Relaxed structures: Ta6GaSb

In Ta6GaSb, one Ta atom in 24 was replaced by Sc, Nb or Mo. All runs used one cell of 32 atoms, in which the atoms and the lattice relaxed.

Ta6GaSb (Pm-3), relaxed in PBEsol:
{"group": "Pm-3", "cell": {"a": 5.192}, "sites": [["Ga", "1a", 0, 0, 0], ["Sb", "1b", 0.5, 0.5, 0.5], ["Ta", "6g", 0, 0.2488, 0.5]]}

Sc substituting for Ta in Ta6GaSb (Pm-3), 1 in 24, relaxed in r2SCAN:
{"group": "Imm2", "cell": {"a": 10.451, "b": 10.474, "c": 10.486}, "sites": [["Ga", "4d", 0, 0.25, 0.5018], ["Ga", "4d", 0, 0.2524, 0.9991], ["Sb", "4c", 0.2496, 0.5, 0.2485], ["Sb", "4c", 0.2496, 0.5, 0.7494], ["Sc", "2a", 0, 0, 0.1217], ["Ta", "2a", 0, 0, 0.3816], ["Ta", "2a", 0, 0, 0.6253], ["Ta", "2a", 0, 0, 0.8721], ["Ta", "2b", 0, 0.5, 0.1235], ["Ta", "2b", 0, 0.5, 0.3766], ["Ta", "2b", 0, 0.5, 0.624], ["Ta", "2b", 0, 0.5, 0.8757], ["Ta", "8e", 0.1244, 0.2527, 0.2552], ["Ta", "8e", 0.1244, 0.2502, 0.7486], ["Ta", "8e", 0.2452, 0.374, 0.4953], ["Ta", "8e", 0.2495, 0.3745, 0.0013]]}

Sc substituting for Ta in Ta6GaSb (Pm-3), 1 in 24, relaxed in PBEsol:
{"group": "Imm2", "cell": {"a": 10.388, "b": 10.403, "c": 10.421}, "sites": [["Ga", "4d", 0, 0.2498, 0.5016], ["Ga", "4d", 0, 0.2521, 0.9991], ["Sb", "4c", 0.2496, 0.5, 0.2485], ["Sb", "4c", 0.2499, 0.5, 0.7495], ["Sc", "2a", 0, 0, 0.122], ["Ta", "2a", 0, 0, 0.3808], ["Ta", "2a", 0, 0, 0.6253], ["Ta", "2a", 0, 0, 0.8724], ["Ta", "2b", 0, 0.5, 0.1234], ["Ta", "2b", 0, 0.5, 0.3764], ["Ta", "2b", 0, 0.5, 0.6244], ["Ta", "2b", 0, 0.5, 0.8757], ["Ta", "8e", 0.1244, 0.2524, 0.2546], ["Ta", "8e", 0.1245, 0.2504, 0.7489], ["Ta", "8e", 0.2456, 0.3743, 0.4959], ["Ta", "8e", 0.2492, 0.3745, 0.001]]}

Nb substituting for Ta in Ta6GaSb (Pm-3), 1 in 24, relaxed in r2SCAN:
{"group": "Imm2", "cell": {"a": 10.455, "b": 10.464, "c": 10.419}, "sites": [["Ga", "4d", 0, 0.2497, 0.5], ["Ga", "4d", 0, 0.2507, 0.0002], ["Nb", "2a", 0, 0, 0.1241], ["Sb", "4c", 0.2497, 0, 0.75], ["Sb", "4c", 0.2498, 0.5, 0.7496], ["Ta", "2a", 0, 0, 0.3735], ["Ta", "2a", 0, 0, 0.6244], ["Ta", "2a", 0, 0, 0.8783], ["Ta", "2b", 0, 0.5, 0.1244], ["Ta", "2b", 0, 0.5, 0.3758], ["Ta", "2b", 0, 0.5, 0.6241], ["Ta", "2b", 0, 0.5, 0.8757], ["Ta", "8e", 0.1246, 0.2497, 0.75], ["Ta", "8e", 0.1249, 0.2509, 0.2503], ["Ta", "8e", 0.2491, 0.3736, 0.4996], ["Ta", "8e", 0.2497, 0.1259, 0.5001]]}

Nb substituting for Ta in Ta6GaSb (Pm-3), 1 in 24, relaxed in PBEsol:
{"group": "Imm2", "cell": {"a": 10.391, "b": 10.397, "c": 10.364}, "sites": [["Ga", "4d", 0, 0.2497, 0.5001], ["Ga", "4d", 0, 0.2505, 0.0003], ["Nb", "2a", 0, 0, 0.1244], ["Sb", "4c", 0.2497, 0, 0.75], ["Sb", "4c", 0.25, 0.5, 0.7495], ["Ta", "2a", 0, 0, 0.3735], ["Ta", "2a", 0, 0, 0.6246], ["Ta", "2a", 0, 0, 0.878], ["Ta", "2b", 0, 0.5, 0.1245], ["Ta", "2b", 0, 0.5, 0.3756], ["Ta", "2b", 0, 0.5, 0.6243], ["Ta", "2b", 0, 0.5, 0.8755], ["Ta", "8e", 0.1246, 0.2498, 0.75], ["Ta", "8e", 0.1249, 0.2509, 0.2503], ["Ta", "8e", 0.2491, 0.3739, 0.4996], ["Ta", "8e", 0.2497, 0.1257, 0.5]]}

Mo substituting for Ta in Ta6GaSb (Pm-3), 1 in 24, relaxed in r2SCAN:
{"group": "Imm2", "cell": {"a": 10.427, "b": 10.436, "c": 10.42}, "sites": [["Ga", "4d", 0, 0.2494, 0.4996], ["Ga", "4d", 0, 0.2496, 0.0002], ["Mo", "2a", 0, 0, 0.1251], ["Sb", "4c", 0.2492, 0, 0.7503], ["Sb", "4c", 0.2495, 0, 0.2496], ["Ta", "2a", 0, 0, 0.3705], ["Ta", "2a", 0, 0, 0.6245], ["Ta", "2a", 0, 0, 0.8822], ["Ta", "2b", 0, 0.5, 0.1244], ["Ta", "2b", 0, 0.5, 0.3756], ["Ta", "2b", 0, 0.5, 0.6243], ["Ta", "2b", 0, 0.5, 0.8753], ["Ta", "8e", 0.1243, 0.2507, 0.2496], ["Ta", "8e", 0.1246, 0.2496, 0.7501], ["Ta", "8e", 0.2493, 0.126, 0.5], ["Ta", "8e", 0.2499, 0.1257, 0]]}

Mo substituting for Ta in Ta6GaSb (Pm-3), 1 in 24, relaxed in PBEsol:
{"group": "Imm2", "cell": {"a": 10.367, "b": 10.376, "c": 10.353}, "sites": [["Ga", "4d", 0, 0.2493, 0.0004], ["Ga", "4d", 0, 0.2494, 0.4996], ["Mo", "2a", 0, 0, 0.1252], ["Sb", "4c", 0.2491, 0, 0.7502], ["Sb", "4c", 0.2492, 0, 0.2495], ["Ta", "2a", 0, 0, 0.3709], ["Ta", "2a", 0, 0, 0.6245], ["Ta", "2a", 0, 0, 0.8817], ["Ta", "2b", 0, 0.5, 0.1245], ["Ta", "2b", 0, 0.5, 0.3755], ["Ta", "2b", 0, 0.5, 0.6244], ["Ta", "2b", 0, 0.5, 0.8752], ["Ta", "8e", 0.1244, 0.2506, 0.2495], ["Ta", "8e", 0.1247, 0.2497, 0.7502], ["Ta", "8e", 0.2493, 0.1259, 0.4998], ["Ta", "8e", 0.2498, 0.1256, 0.0002]]}
